Relaxed point defects in Pt3InSn5 (C2/c)

Each is one defect in a periodic cell, named by the atoms that it adds and removes. Nearby atoms may have rearranged, and its site needn't be the most stable one. Unless it was free, the lattice is the bulk crystal's, which may come from another functional.

One interstitial H atom (HIn4Pt12Sn20), relaxed in r2SCAN with the lattice free:
37
Lattice="-7.2474 3.2312 -0.002 -4.3625 -3.2565 -8.6869 -10.1463 -3.237 8.664" pbc="T T T"
Pt -11.587 -0.045 -8.664
Sn -9.417 -1.648 -7.96
In -5.179 -1.755 -6.527
Sn -12.309 -1.655 -6.471
Pt -10.094 -3.223 -5.744
Sn -15.185 -1.64 -4.999
Sn -7.953 -1.629 -5.034
Pt -13.029 -0.03 -4.291
Sn -10.882 -1.666 -3.557
Sn -3.621 -1.67 -3.583
Pt -8.708 -0.082 -2.838
Sn -13.748 -4.901 -2.141
In -13.757 -1.675 -2.127
Sn -6.498 -1.654 -2.133
In -6.496 1.564 -2.122
Pt -11.562 -3.3 -1.408
Pt -4.305 -0.059 -1.398
Sn -16.643 -1.667 -0.768
Sn -16.669 -4.894 -0.705
Sn -9.365 1.583 -0.706
Sn -9.416 -1.65 -0.644
Pt -14.471 0 0.017
Sn -12.312 -1.636 0.741
Sn -12.348 -4.876 0.77
Sn -5.075 -1.615 0.784
Pt -17.435 -3.229 1.44
Pt -10.157 0.026 1.471
Sn -15.427 -1.411 2.113
In -7.928 -1.535 2.2
H -14.495 -3.105 2.606
Pt -12.894 -3.277 2.986
Sn -10.8 -1.614 3.638
Sn -18.078 -1.67 3.725
Pt -15.91 -0.007 4.384
Sn -13.756 -1.642 5.107
Sn -6.505 -1.632 5.058
Pt -11.582 -0.045 5.804
